Relaxed structures: Si/Ge on Si0.59Ge0.41(001)

Each layer is strained to the substrate's lattice, and an alloy is one quasirandom cell.

A superlattice of the two layers (Ge12Si12), relaxed in r2SCAN:
24
Lattice="3.9039 0 0 0 3.9039 0 0 0 33.3304" pbc="T T T"
Si 0 0 0.683
Si 1.952 0 2.016
Si 1.952 1.952 3.356
Si 0 1.952 4.696
Si 0 0 6.036
Si 1.952 0 7.375
Si 1.952 1.952 8.715
Si 0 1.952 10.055
Si 0 0 11.395
Si 1.952 0 12.735
Si 1.952 1.952 14.075
Si 0 1.952 15.408
Ge 0 0 16.792
Ge 1.952 0 18.236
Ge 1.952 1.952 19.674
Ge 0 1.952 21.113
Ge 0 0 22.552
Ge 1.952 0 23.991
Ge 1.952 1.952 25.43
Ge 0 1.952 26.869
Ge 0 0 28.308
Ge 1.952 0 29.747
Ge 1.952 1.952 31.185
Ge 0 1.952 32.63
